Relaxed structures from a DFT study of an O vacancy holding one H in amorphous In-Ga-Zn oxide (In:Ga:Zn = 1:1:4)

They can include metastable forms and reference structures, such as a clean host or a free molecule. Learned potentials proposed many of the starting structures, and made any amorphous part.

A periodic cell (Ga12HIn12O83Zn48, charge +1), relaxed in r2SCAN:
156
Lattice="12.5209 0 0 0 12.5209 0 0 0 12.5209" pbc="T T T"
Zn 11.062 11.178 0
O 5.95 4.481 0.076
Ga 7.198 7.521 0.164
Zn 11.2 2.056 0.283
Zn 11.938 7.977 0.278
Zn 7.678 10.593 0.258
O 3.043 3.638 0.407
O 8.541 8.859 0.4
O 5.287 1.09 0.619
In 9.801 5.234 0.573
O 5.667 8.403 0.622
Ga 3.658 1.898 0.739
O 8.393 3.716 0.905
O 0.388 2.696 1.131
In 2.135 9.436 1.093
In 1.118 0.513 1.308
O 0.793 5.488 1.33
O 8.089 6.41 1.412
O 10.414 1.736 2.044
In 6.624 4.725 2.017
O 10.959 11.246 1.976
O 7.45 11.259 2.044
In 9.275 12.477 2.025
Zn 6.27 0.353 2.077
O 12.437 8.485 2.066
O 1.89 11.212 2.094
Ga 12.393 4.177 2.205
O 2.858 1.363 2.327
Zn 8.606 8.051 2.312
O 2.871 8.019 2.408
O 10.69 4.86 2.489
Zn 1.242 6.94 2.539
Zn 8.886 2.866 2.645
In 4.923 8.34 2.627
Ga 11.414 9.766 2.888
O 7.84 1.201 2.978
O 5.414 6.273 3.029
O 5.047 3.516 3.171
Zn 3.349 11.694 3.268
O 0.412 0.742 3.436
O 6.925 8.504 3.38
O 9.703 9.163 3.442
O 5.007 0.222 3.636
O 7.954 4.323 3.645
Zn 7.745 10.202 3.645
Zn 1.847 2.181 3.706
Zn 11.378 1.812 3.834
O 0.365 3.432 3.845
Ga 4.922 1.994 4.148
Zn 4.348 5.076 4.148
Zn 9.694 5.206 4.138
H 0.682 6.37 4.092
O 4.431 10.029 4.18
Zn 6.781 6.845 4.448
O 12.291 10.281 4.407
Ga 0.579 11.903 4.657
O 9.825 2.204 4.825
Zn 8.242 0.961 4.895
O 8.704 6.748 4.859
Zn 5.625 11.397 5.018
Zn 9.868 8.243 5.087
O 7.572 11.398 5.074
O 2.371 11.699 5.101
O 3.278 2.097 5.215
O 6.355 2.153 5.344
Zn 7.011 3.978 5.316
In 0.453 4.907 5.332
O 2.771 4.944 5.323
O 5.73 5.502 5.615
Zn 3.16 9.856 5.71
O 10.917 4.964 5.773
Zn 0.185 9.054 5.779
O 12.123 0.117 6.043
O 1.933 8.416 6.134
O 11.202 7.99 6.312
Zn 3.216 0.374 6.408
Zn 9.913 3.329 6.379
Ga 2.764 3.41 6.43
Zn 2.588 6.636 6.404
O 5.122 0.004 6.676
O 0.909 3.2 6.778
O 8.223 4.371 6.761
Zn 8.301 6.309 6.753
O 8.186 0.679 6.9
Zn 8.173 11.171 6.941
Ga 6.424 1.286 7.006
O 6.873 7.643 7.04
O 0.886 5.953 7.256
Ga 5.576 6.348 7.268
O 9.965 10.463 7.262
Zn 0.39 1.396 7.37
Ga 11.52 11.428 7.363
In 11.23 6.251 7.522
O 0.399 10.252 7.529
O 3.962 7.056 7.614
O 3.517 10.412 7.649
O 2.181 0.734 8.019
Zn 0.898 8.321 8.103
O 9.842 2.724 8.225
O 3.217 3.708 8.156
O 6.753 10.654 8.175
Zn 9.634 0.845 8.299
O 6.291 2.474 8.326
O 9.341 6.776 8.298
Zn 10.122 8.819 8.406
Zn 1.893 11.247 8.403
Zn 5.003 11.471 8.437
Zn 7.923 3.465 8.495
O 11.659 0.365 8.583
Zn 3.763 8.716 8.63
Zn 6.935 8.721 8.638
In 1.186 4.403 8.809
O 6.107 5.448 8.814
Zn 5.042 3.812 8.937
O 11.604 4.885 9.078
O 11.766 7.833 9.067
O 2.076 8.504 9.587
O 9.033 12.18 9.627
Zn 8.257 6.04 9.69
O 8.661 9.091 9.704
O 5.314 8.621 9.809
In 2.931 1.713 9.899
Zn 7.739 10.844 9.888
O 4.321 0.015 9.982
In 10.486 3.49 10.104
O 1.093 2.756 10.199
O 1.256 11.402 10.243
O 8.489 4.204 10.272
Zn 5.457 6.706 10.28
Zn 12.345 0.355 10.426
Zn 11.849 6.383 10.455
O 4.407 3.055 10.589
O 1.143 5.586 10.645
Zn 0.683 9.562 10.674
O 10.493 1.637 11.016
O 7.242 6.853 11.037
Zn 2.347 7.118 10.987
Ga 8.923 0.671 11.127
O 7.36 1.561 11.204
O 3.924 6.076 11.176
Zn 5.764 0.457 11.318
Zn 9.662 8.616 11.282
Zn 2.949 11.689 11.298
O 6.473 11.039 11.364
Zn 5.147 9.537 11.562
O 11.386 9.575 11.578
Zn 7.345 3.374 11.781
Ga 4.296 4.428 11.853
O 10.587 6.869 11.901
O 11.262 4.094 12.011
O 2.55 0.94 12.057
In 1.064 4.037 12.105
O 1.241 8.263 12.142
O 3.512 10.196 12.261
O 12.221 0.205 12.359
O 9.2 11.968 12.488

A periodic cell (Ga12HIn12O83Zn48, charge +1), relaxed in HSE06:
156
Lattice="12.5209 0 0 0 12.5209 0 0 0 12.5209" pbc="T T T"
Zn 11.067 11.183 0.023
O 5.941 4.456 0.095
Ga 7.208 7.519 0.155
Zn 11.207 2.065 0.282
Zn 11.942 7.999 0.288
Zn 7.689 10.593 0.264
O 3.042 3.629 0.388
O 8.543 8.854 0.392
O 5.274 1.076 0.625
In 9.819 5.241 0.581
O 5.686 8.406 0.628
Ga 3.655 1.896 0.737
O 8.405 3.743 0.893
O 0.386 2.709 1.125
In 2.178 9.444 1.084
In 1.129 0.516 1.309
O 0.818 5.485 1.332
O 8.092 6.414 1.404
O 10.404 1.732 2.035
In 6.627 4.74 2.012
O 10.926 11.232 1.992
O 7.46 11.263 2.045
In 9.271 12.481 2.013
Zn 6.263 0.348 2.088
O 12.409 8.471 2.091
O 1.912 11.214 2.065
Ga 12.407 4.19 2.202
O 2.841 1.381 2.315
Zn 8.592 8.059 2.307
O 2.889 8.035 2.4
O 10.704 4.87 2.482
Zn 1.244 6.956 2.528
Zn 8.865 2.856 2.613
In 4.935 8.327 2.616
Ga 11.402 9.761 2.902
O 7.848 1.189 2.971
O 5.42 6.276 3.021
O 5.055 3.516 3.181
Zn 3.344 11.661 3.292
O 0.41 0.734 3.435
O 6.915 8.512 3.384
O 9.697 9.151 3.455
O 4.991 0.23 3.635
O 7.951 4.313 3.624
Zn 7.757 10.206 3.643
Zn 1.839 2.177 3.708
Zn 11.375 1.827 3.809
O 0.36 3.435 3.839
Zn 4.351 5.075 4.141
Zn 9.692 5.188 4.131
H 0.669 6.356 4.106
Ga 4.914 1.996 4.154
O 4.423 10.027 4.193
O 12.288 10.289 4.408
Zn 6.778 6.857 4.455
Ga 0.569 11.909 4.667
O 9.835 2.194 4.834
Zn 8.248 0.97 4.895
O 8.7 6.727 4.854
Zn 5.618 11.406 5.021
Zn 9.862 8.211 5.086
O 7.561 11.396 5.072
O 2.358 11.7 5.112
O 3.274 2.106 5.22
O 6.35 2.15 5.34
Zn 7.003 3.977 5.296
In 0.439 4.895 5.332
O 2.759 4.95 5.305
O 5.732 5.509 5.606
Zn 3.146 9.846 5.726
O 10.916 4.967 5.781
Zn 0.156 9.066 5.789
O 12.13 0.113 6.058
O 1.898 8.418 6.147
O 11.18 7.994 6.338
Zn 3.215 0.383 6.409
Zn 9.911 3.327 6.383
Ga 2.747 3.428 6.416
Zn 2.562 6.636 6.403
O 5.12 0.012 6.682
O 8.212 4.352 6.745
O 0.905 3.192 6.766
Zn 8.303 6.285 6.752
O 8.179 0.683 6.901
Zn 8.17 11.18 6.934
Ga 6.423 1.291 6.999
O 6.886 7.632 7.033
O 0.876 5.922 7.249
Ga 5.571 6.36 7.253
O 9.966 10.482 7.273
Zn 0.401 1.392 7.381
Ga 11.52 11.435 7.375
In 11.24 6.242 7.532
O 0.389 10.256 7.546
O 3.968 7.093 7.559
O 3.513 10.415 7.662
O 2.193 0.742 8.032
O 3.202 3.752 8.129
Zn 0.888 8.334 8.116
O 9.838 2.725 8.233
O 6.758 10.656 8.178
Zn 9.633 0.848 8.302
O 6.284 2.476 8.315
O 9.35 6.747 8.29
Zn 10.126 8.805 8.382
Zn 1.889 11.256 8.407
Zn 5.003 11.473 8.434
Zn 7.92 3.458 8.485
O 11.663 0.364 8.593
Zn 3.754 8.71 8.634
Zn 6.929 8.724 8.624
In 1.187 4.396 8.812
O 6.077 5.457 8.795
Zn 5.025 3.811 8.909
O 11.611 4.866 9.079
O 11.764 7.811 9.066
O 2.071 8.49 9.596
O 9.027 12.196 9.636
Zn 8.264 6.044 9.695
O 8.675 9.074 9.696
O 5.315 8.615 9.801
In 2.939 1.71 9.921
Zn 7.764 10.832 9.877
O 4.327 0.023 9.989
In 10.475 3.493 10.105
O 1.121 2.763 10.197
O 8.488 4.204 10.258
Zn 5.452 6.701 10.272
O 1.262 11.399 10.252
Zn 12.356 0.345 10.436
Zn 11.849 6.36 10.458
O 4.39 3.077 10.57
O 1.147 5.572 10.646
Zn 0.699 9.562 10.691
O 10.491 1.648 11.022
O 7.235 6.842 11.037
Zn 2.339 7.107 11.003
Ga 8.928 0.677 11.134
O 7.369 1.56 11.23
O 3.932 6.085 11.202
Zn 5.779 0.447 11.331
Zn 9.68 8.618 11.281
Zn 2.962 11.692 11.295
O 6.498 11.031 11.36
Zn 5.168 9.537 11.557
O 11.396 9.584 11.59
Zn 7.355 3.384 11.779
Ga 4.297 4.429 11.853
O 10.6 6.868 11.913
O 11.262 4.107 11.998
O 2.552 0.937 12.056
In 1.068 4.035 12.104
O 1.252 8.276 12.168
O 3.526 10.191 12.242
O 12.23 0.206 12.374
O 9.207 11.974 12.49

A periodic cell (Ga12In12O84Zn48), relaxed in r2SCAN:
156
Lattice="12.5209 0 0 0 12.5209 0 0 0 12.5209" pbc="T T T"
Zn 11.087 11.193 0.004
O 5.957 4.507 0.092
Ga 7.238 7.535 0.176
Zn 11.96 8.008 0.204
Zn 11.213 2.059 0.29
Zn 7.692 10.596 0.273
O 3.058 3.663 0.426
O 8.577 8.873 0.423
O 5.3 1.116 0.64
In 9.824 5.238 0.581
O 5.709 8.421 0.621
Ga 3.668 1.924 0.77
O 8.397 3.728 0.925
In 2.098 9.443 1.046
O 0.399 2.693 1.146
In 1.128 0.523 1.329
O 0.785 5.465 1.287
O 8.124 6.424 1.425
O 12.496 8.599 1.941
In 6.646 4.735 2.034
O 10.965 11.282 1.99
In 9.28 12.508 2.021
Zn 6.283 0.376 2.095
O 10.435 1.748 2.063
O 1.924 11.222 2.075
O 7.465 11.281 2.055
Ga 12.411 4.18 2.229
O 2.912 8.044 2.336
O 2.867 1.383 2.353
Zn 8.651 8.046 2.351
O 10.687 4.825 2.496
Zn 1.312 6.918 2.456
In 4.941 8.353 2.615
Zn 8.935 2.905 2.68
Ga 11.443 9.786 2.861
O 7.853 1.234 2.985
O 5.436 6.285 3.037
O 5.078 3.524 3.191
Zn 3.366 11.669 3.276
O 6.945 8.518 3.377
O 0.424 0.668 3.481
O 9.746 9.174 3.464
O 5.018 0.222 3.645
Zn 7.778 10.209 3.644
O 7.994 4.371 3.667
Zn 1.837 2.124 3.763
Zn 11.402 1.764 3.862
O 0.373 3.402 3.855
Ga 4.926 1.995 4.159
Zn 4.367 5.089 4.167
Zn 9.749 5.273 4.16
O 0.561 6.602 4.186
O 4.439 10.025 4.201
O 12.401 10.097 4.397
Zn 6.824 6.867 4.455
Ga 0.585 11.77 4.677
O 9.844 2.179 4.846
Zn 8.251 0.959 4.9
O 8.767 6.831 4.873
Zn 5.631 11.39 5.03
Zn 0.357 8.302 5.071
O 7.58 11.4 5.076
O 2.39 11.687 5.111
O 3.294 2.076 5.234
Zn 9.963 8.332 5.167
Zn 7.027 3.985 5.313
In 0.45 4.884 5.34
O 2.807 4.92 5.346
O 6.366 2.162 5.352
O 5.77 5.526 5.61
Zn 3.14 9.867 5.741
O 10.904 4.945 5.804
O 12.113 0.03 6.026
O 1.932 8.436 6.18
O 11.343 8.005 6.336
Zn 3.227 0.356 6.425
Zn 9.904 3.331 6.39
Ga 2.764 3.393 6.443
Zn 2.575 6.625 6.431
O 5.14 0.007 6.686
Zn 8.334 6.328 6.744
O 0.914 3.14 6.774
O 8.217 4.39 6.769
O 8.191 0.676 6.907
Zn 8.175 11.17 6.948
Ga 6.434 1.295 7.015
O 6.894 7.652 7.047
O 9.95 10.416 7.24
Zn 0.39 1.338 7.346
O 0.905 5.878 7.267
Ga 5.599 6.355 7.267
Ga 11.519 11.374 7.37
In 11.264 6.262 7.523
O 3.983 7.05 7.607
O 3.536 10.435 7.673
O 0.4 10.348 7.796
Zn 0.801 8.459 7.915
O 2.201 0.748 8.031
O 9.807 2.736 8.24
O 3.214 3.67 8.177
O 6.759 10.661 8.185
Zn 9.652 0.849 8.293
O 6.289 2.485 8.333
O 9.361 6.783 8.299
Zn 10.135 8.813 8.437
Zn 7.909 3.497 8.506
Zn 1.936 11.29 8.478
Zn 5.015 11.481 8.458
O 11.639 0.379 8.567
Zn 3.731 8.707 8.618
Zn 6.927 8.729 8.642
In 1.17 4.365 8.81
O 6.115 5.452 8.818
Zn 5.038 3.826 8.944
O 11.595 4.88 9.083
O 11.772 7.847 9.08
O 2.016 8.473 9.475
O 9.023 12.19 9.623
Zn 8.286 6.067 9.702
O 8.652 9.092 9.716
O 5.301 8.629 9.803
In 2.946 1.723 9.912
Zn 7.743 10.847 9.9
O 4.341 0.033 10.002
In 10.475 3.495 10.111
O 1.085 2.727 10.216
O 8.485 4.226 10.29
Zn 5.47 6.718 10.285
O 1.288 11.446 10.323
Zn 12.37 0.38 10.419
Zn 11.875 6.393 10.438
Zn 0.651 9.558 10.54
O 4.416 3.077 10.606
O 1.152 5.558 10.635
Zn 2.336 7.125 10.883
O 10.497 1.639 11.018
O 7.253 6.866 11.047
Ga 8.93 0.676 11.127
O 7.37 1.574 11.226
O 3.924 6.096 11.164
Zn 5.774 0.469 11.342
Zn 9.672 8.634 11.287
O 6.487 11.047 11.381
Zn 2.968 11.712 11.353
O 11.379 9.617 11.529
Zn 5.157 9.536 11.56
Zn 7.349 3.39 11.799
Ga 4.301 4.457 11.863
O 10.596 6.871 11.888
O 11.259 4.082 12.017
O 2.573 0.97 12.084
In 1.069 4.032 12.115
O 1.252 8.281 12.05
O 3.548 10.211 12.286
O 12.229 0.229 12.373
O 9.211 11.977 12.492

A periodic cell (Ga12HIn12O83Zn48, net moment 1 μB), relaxed in r2SCAN:
156
Lattice="12.5209 0 0 0 12.5209 0 0 0 12.5209" pbc="T T T"
O 5.935 4.313 0.121
Zn 11.162 2.12 0.322
Zn 11.946 7.911 0.317
Zn 7.702 10.584 0.289
Ga 7.253 7.643 0.383
O 3.081 3.493 0.5
O 8.597 8.898 0.46
In 9.915 5.248 0.561
O 5.26 0.931 0.712
O 8.557 3.713 0.71
Ga 3.641 1.747 0.799
O 5.717 8.566 0.81
In 2.012 9.448 0.947
O 0.407 2.681 1.206
O 1.232 5.41 1.208
In 1.032 0.471 1.368
Zn 3.037 6.178 1.351
O 8.019 6.354 1.507
In 6.445 4.821 2.04
O 10.959 11.248 1.979
O 10.351 1.728 2.073
O 1.788 11.137 2.095
O 7.458 11.204 2.109
In 9.276 12.417 2.075
Zn 6.249 0.242 2.183
Ga 0.16 4.306 2.206
O 2.839 7.993 2.209
O 12.48 8.544 2.159
Zn 8.655 2.745 2.325
O 2.83 1.198 2.391
O 10.931 4.955 2.412
O 4.767 6.162 2.582
In 4.885 8.385 2.751
Zn 8.619 7.549 2.884
Ga 11.327 9.76 2.913
O 7.857 1.126 3.086
O 4.968 3.534 3.224
Zn 3.298 11.735 3.231
O 0.336 0.733 3.502
O 7.825 4.138 3.492
Zn 1.297 7.812 3.516
O 6.825 8.276 3.626
O 9.667 9.128 3.621
Zn 7.765 10.012 3.586
O 5.029 0.259 3.741
Zn 11.405 2 3.758
Zn 1.853 2.105 3.758
O 0.504 3.495 3.871
Zn 9.71 4.657 3.966
H 0.772 6.231 3.996
O 4.401 10.094 4.042
Ga 4.964 2.036 4.224
Zn 4.364 5.134 4.212
O 8.9 6.481 4.512
O 11.905 10.349 4.575
Ga 0.453 11.849 4.72
O 9.932 2.647 4.83
Zn 8.356 1.449 4.936
In 10.877 7.139 4.975
Zn 5.651 11.344 5.005
O 2.29 11.677 5.044
Zn 7.129 7.229 5.2
O 2.111 8.256 5.187
O 7.498 10.948 5.194
O 3.287 2.052 5.255
Zn 7.134 4.198 5.331
O 6.396 2.341 5.401
O 2.863 4.919 5.446
In 0.582 4.958 5.452
O 11.037 5.09 5.572
O 5.811 5.658 5.586
Zn 10.217 9.781 5.551
Zn 3.023 9.854 5.608
O 12.184 0.159 6.157
Zn 2.664 6.811 6.305
Zn 3.193 0.286 6.377
Ga 2.818 3.359 6.476
Zn 10.15 3.659 6.552
O 10.005 8.078 6.613
O 5.142 0.042 6.68
O 8.199 0.732 6.767
O 8.338 4.599 6.812
O 0.933 3.26 6.853
Ga 6.43 1.337 6.984
Zn 8.053 11.246 7.001
O 1.023 6.197 7.237
Zn 8.891 6.444 7.181
O 7.104 7.508 7.18
O 9.988 10.75 7.21
O 4.135 7.327 7.341
Ga 5.638 6.349 7.354
Zn 0.423 1.427 7.484
O 0.454 10.119 7.531
O 3.485 10.38 7.55
Ga 11.704 11.417 7.479
O 2.194 0.652 8.001
Zn 0.629 8.1 7.969
Zn 9.718 0.829 8.234
O 9.913 2.726 8.191
O 3.252 3.533 8.214
O 6.681 10.625 8.229
O 6.371 2.541 8.305
Zn 8.028 3.482 8.436
Zn 1.88 11.132 8.43
Zn 4.94 11.469 8.405
Zn 10.014 8.767 8.469
Zn 3.696 8.711 8.639
O 11.684 0.357 8.672
In 1.128 4.494 8.726
Zn 6.897 8.708 8.765
Zn 5.068 3.78 8.973
O 5.867 5.559 9.021
O 9.374 6.67 9.005
O 11.66 4.891 9.096
O 11.723 8.273 9.301
O 1.999 8.274 9.413
O 8.881 12.306 9.556
In 2.937 1.71 9.818
O 8.607 9.186 9.761
Zn 11.123 6.532 9.92
O 5.226 8.589 9.873
Zn 7.682 10.912 9.923
Zn 7.965 5.951 10.002
O 4.295 12.52 9.976
O 0.965 2.452 10.149
In 10.532 3.527 10.109
O 1.194 11.297 10.247
O 8.446 4.098 10.26
Zn 0.012 0.551 10.468
Zn 0.428 9.422 10.482
O 4.389 3.042 10.611
O 1.747 5.16 10.558
Zn 5.222 6.776 10.62
Zn 2.178 6.989 10.887
Ga 8.882 0.707 11.125
O 10.407 1.703 11.057
O 7.27 1.492 11.294
O 7.01 6.866 11.304
Zn 9.644 8.672 11.343
Zn 2.86 11.658 11.254
Zn 5.703 0.38 11.378
O 6.454 11.014 11.421
Zn 5.148 9.542 11.658
Zn 7.342 3.321 11.755
O 11.343 9.57 11.765
Ga 4.265 4.333 11.913
O 3.846 6.179 11.888
O 10.564 6.866 11.904
In 1.086 3.838 12.024
O 11.381 4.064 12.016
O 1.175 8.197 12.045
O 2.516 0.877 12.091
O 3.475 10.189 12.228
O 12.18 0.278 12.373
Zn 11.053 11.248 12.504
O 9.168 12.003 12.501

A periodic cell (Ga12HIn12O83Zn48, net moment 1 μB), relaxed in HSE06:
156
Lattice="12.5209 0 0 0 12.5209 0 0 0 12.5209" pbc="T T T"
Zn 11.049 11.249 0.004
O 5.935 4.288 0.155
Zn 11.172 2.12 0.32
Zn 11.949 7.934 0.324
Zn 7.7 10.583 0.3
Ga 7.248 7.633 0.383
O 8.581 8.89 0.445
O 3.081 3.472 0.484
In 9.949 5.239 0.561
O 5.247 0.918 0.715
O 8.598 3.723 0.697
Ga 3.632 1.732 0.798
O 5.718 8.563 0.811
In 2.046 9.452 0.935
O 0.413 2.683 1.207
O 1.25 5.396 1.214
Zn 3.045 6.19 1.342
In 1.039 0.469 1.361
O 7.999 6.355 1.518
O 10.921 11.236 1.995
O 10.346 1.722 2.065
In 6.433 4.839 2.054
O 1.793 11.135 2.063
O 7.464 11.213 2.114
In 9.267 12.427 2.058
Zn 6.247 0.248 2.188
Ga 0.171 4.307 2.207
O 2.848 8.005 2.203
O 12.456 8.542 2.178
Zn 8.657 2.754 2.313
O 2.821 1.194 2.389
O 10.941 4.95 2.409
O 4.769 6.174 2.591
In 4.891 8.39 2.742
Zn 8.604 7.538 2.899
Ga 11.31 9.758 2.926
O 7.864 1.131 3.07
O 4.968 3.544 3.24
Zn 3.286 11.734 3.229
O 0.334 0.725 3.497
O 7.821 4.145 3.478
Zn 1.294 7.836 3.513
O 6.816 8.284 3.627
O 9.661 9.121 3.633
Zn 7.774 10.015 3.588
O 5.022 0.275 3.74
Zn 11.406 2.007 3.734
Zn 1.845 2.1 3.755
O 0.505 3.5 3.871
Zn 9.712 4.659 3.966
H 0.735 6.229 4.013
O 4.396 10.092 4.027
Ga 4.956 2.044 4.232
Zn 4.36 5.138 4.219
O 8.895 6.478 4.527
O 11.905 10.356 4.574
Ga 0.448 11.855 4.724
O 9.93 2.652 4.815
Zn 8.351 1.461 4.923
In 10.867 7.127 4.976
Zn 5.639 11.352 4.997
O 2.284 11.676 5.042
Zn 7.114 7.237 5.199
O 2.103 8.254 5.187
O 7.477 10.944 5.191
O 3.28 2.063 5.259
Zn 7.129 4.206 5.323
O 6.394 2.344 5.394
O 2.848 4.919 5.443
In 0.573 4.955 5.457
O 11.039 5.092 5.577
O 5.809 5.664 5.587
Zn 3.021 9.85 5.601
Zn 10.241 9.775 5.566
O 12.195 0.159 6.164
Zn 2.654 6.807 6.304
Zn 3.193 0.293 6.37
Ga 2.8 3.367 6.476
Zn 10.137 3.651 6.545
O 10.026 8.073 6.612
O 5.141 0.055 6.678
O 8.194 0.739 6.755
O 8.336 4.595 6.806
O 0.925 3.267 6.86
Ga 6.433 1.343 6.974
Zn 8.05 11.256 6.986
O 1.021 6.183 7.242
Zn 8.886 6.441 7.181
O 7.104 7.508 7.177
O 9.989 10.769 7.202
Ga 5.634 6.359 7.348
O 4.138 7.337 7.316
Zn 0.432 1.423 7.498
O 0.441 10.122 7.545
Ga 11.702 11.423 7.481
O 3.487 10.382 7.552
O 2.204 0.657 8.001
Zn 0.627 8.096 7.986
Zn 9.723 0.828 8.237
O 9.91 2.724 8.194
O 3.239 3.538 8.207
O 6.685 10.637 8.23
O 6.368 2.545 8.289
Zn 8.028 3.48 8.433
Zn 1.877 11.135 8.422
Zn 4.94 11.479 8.397
Zn 10.02 8.735 8.479
Zn 3.697 8.704 8.631
O 11.689 0.353 8.678
In 1.124 4.498 8.728
Zn 6.891 8.723 8.753
Zn 5.061 3.778 8.957
O 5.85 5.559 9
O 9.384 6.665 9.003
O 11.665 4.866 9.115
O 11.727 8.258 9.319
O 2.006 8.262 9.414
O 8.867 12.328 9.56
In 2.951 1.718 9.81
O 8.61 9.178 9.757
Zn 11.13 6.513 9.93
O 5.227 8.579 9.868
Zn 7.7 10.909 9.916
O 4.295 0.015 9.975
Zn 7.989 5.956 10.022
In 10.525 3.516 10.112
O 0.994 2.437 10.16
O 1.204 11.291 10.246
O 8.452 4.1 10.254
Zn 0.046 0.54 10.475
Zn 0.431 9.421 10.488
O 4.385 3.053 10.6
O 1.717 5.157 10.559
Zn 5.23 6.762 10.601
Zn 2.168 6.981 10.894
Ga 8.88 0.712 11.131
O 10.398 1.709 11.064
Zn 2.87 11.662 11.246
O 7.277 1.498 11.317
O 7.004 6.84 11.316
Zn 9.65 8.674 11.349
Zn 5.714 0.379 11.385
O 6.468 11.013 11.416
Zn 5.16 9.545 11.649
Zn 7.361 3.331 11.768
O 11.344 9.576 11.77
Ga 4.278 4.316 11.925
O 3.852 6.155 11.876
O 10.571 6.857 11.921
In 1.093 3.834 12.026
O 11.398 4.059 12.007
O 2.507 0.861 12.105
O 1.184 8.208 12.059
O 3.485 10.188 12.212
O 12.183 0.274 12.382
O 9.166 12.005 12.499

A periodic cell (Ga12HIn12O83Zn48, charge -1), relaxed in r2SCAN:
156
Lattice="12.5209 0 0 0 12.5209 0 0 0 12.5209" pbc="T T T"
O 5.917 4.471 0.129
Zn 11.977 7.957 0.233
Zn 11.172 2.066 0.283
Ga 7.438 7.679 0.292
O 8.708 9.014 0.33
Zn 7.687 10.627 0.254
O 3.005 3.65 0.4
O 5.254 1.11 0.636
In 9.846 5.307 0.595
O 5.851 8.525 0.67
Ga 3.621 1.913 0.766
O 8.398 3.818 0.888
O 0.375 2.684 1.148
In 1.997 9.394 1.086
O 0.753 5.479 1.169
In 1.081 0.507 1.361
O 8.224 6.529 1.554
O 12.455 8.711 1.909
In 9.249 0.017 2.007
In 6.658 4.807 2.047
O 7.429 11.31 2.033
O 10.948 11.348 1.993
Zn 6.245 0.399 2.098
O 10.408 1.787 2.065
Zn 2.221 6.277 2.105
O 1.867 11.198 2.116
Ga 12.42 4.195 2.192
O 3.015 7.995 2.226
O 2.816 1.385 2.356
O 10.722 4.883 2.49
Zn 8.886 2.909 2.609
In 5.015 8.414 2.617
Ga 11.363 9.813 2.823
H 2.906 5.059 2.887
O 7.824 1.251 2.966
Zn 8.672 7.719 3.02
O 5.493 6.331 3.053
O 5.136 3.527 3.216
Zn 3.328 11.691 3.28
O 0.389 0.689 3.522
O 8.001 4.31 3.644
O 6.895 8.581 3.57
O 9.723 9.286 3.634
Zn 7.846 10.237 3.587
O 4.98 0.251 3.652
Zn 1.805 2.188 3.761
Zn 11.389 1.839 3.869
O 0.373 3.494 3.864
Zn 4.2 5.104 4.008
Ga 4.908 2.023 4.189
Zn 9.728 5.223 4.178
O 4.405 10.057 4.174
O 12.268 10.055 4.456
Zn 6.656 6.917 4.638
Ga 0.533 11.745 4.678
O 8.693 6.789 4.76
Zn 8.225 0.993 4.899
O 9.844 2.142 4.897
Zn 0.432 8.056 4.877
In 0.465 5.362 4.992
Zn 5.631 11.398 4.989
O 7.575 11.432 5.045
O 2.338 11.662 5.115
O 3.251 2.095 5.237
Zn 6.968 4.022 5.274
O 6.371 2.158 5.36
O 2.756 4.942 5.449
Zn 10.407 9.267 5.468
O 5.641 5.482 5.636
Zn 3.126 9.853 5.729
O 10.942 4.943 5.752
O 1.933 8.39 6.063
O 12.089 12.484 6.066
O 11.496 7.965 6.289
Zn 3.192 0.373 6.394
Ga 2.627 3.403 6.45
Zn 9.923 3.366 6.382
Zn 8.385 6.406 6.638
Zn 2.579 6.596 6.551
O 5.111 0.013 6.679
O 8.205 4.447 6.709
O 8.155 0.663 6.929
O 0.835 3.081 6.881
Zn 8.11 11.187 6.923
Ga 6.404 1.309 7.025
O 6.839 7.616 7.002
O 9.958 10.354 7.101
O 0.877 5.891 7.305
Ga 5.576 6.29 7.312
Zn 0.36 1.301 7.366
In 11.253 6.217 7.468
Ga 11.524 11.381 7.464
O 3.988 7.032 7.698
O 3.526 10.381 7.674
Zn 0.729 8.386 7.813
O 0.345 10.293 7.905
O 2.182 0.67 8.025
O 9.752 2.763 8.228
O 3.167 3.566 8.205
O 6.724 10.639 8.161
Zn 9.608 0.885 8.3
O 6.271 2.523 8.322
O 9.333 6.777 8.259
Zn 4.976 11.485 8.437
Zn 7.865 3.599 8.452
Zn 10.099 8.726 8.471
Zn 1.935 11.235 8.493
O 11.592 0.373 8.605
Zn 6.866 8.712 8.594
Zn 3.727 8.688 8.687
In 1.07 4.281 8.754
Zn 4.986 3.83 8.944
O 6.106 5.451 8.89
O 11.531 4.871 9.081
O 11.729 7.813 9.075
O 1.96 8.429 9.42
O 8.977 12.173 9.595
Zn 8.283 6.141 9.738
O 8.616 9.084 9.67
In 2.935 1.706 9.859
O 5.318 8.612 9.858
Zn 7.689 10.829 9.893
O 4.327 0.028 9.995
In 10.4 3.51 10.115
O 0.995 2.591 10.207
O 8.435 4.267 10.264
O 1.3 11.455 10.335
Zn 12.471 0.497 10.44
Zn 11.886 6.368 10.415
Zn 5.537 6.724 10.44
Zn 0.645 9.542 10.5
O 4.391 3.057 10.612
O 1.156 5.474 10.579
Zn 2.308 7.077 10.824
O 10.456 1.654 11.005
Ga 8.902 0.676 11.098
O 7.354 1.596 11.233
O 3.925 6.11 11.226
O 7.32 6.839 11.205
Zn 9.732 8.695 11.24
Zn 5.751 0.498 11.335
O 6.455 11.079 11.371
Zn 2.96 11.692 11.391
O 11.425 9.647 11.499
Zn 5.148 9.55 11.62
Zn 7.337 3.431 11.785
Ga 4.279 4.435 11.865
O 10.616 6.88 11.859
O 11.235 4.077 12.012
O 1.251 8.225 12.03
O 2.54 0.953 12.086
In 1.018 3.956 12.054
O 3.504 10.177 12.336
O 12.204 0.258 12.38
Zn 11.074 11.204 12.506
O 9.207 12.015 12.48
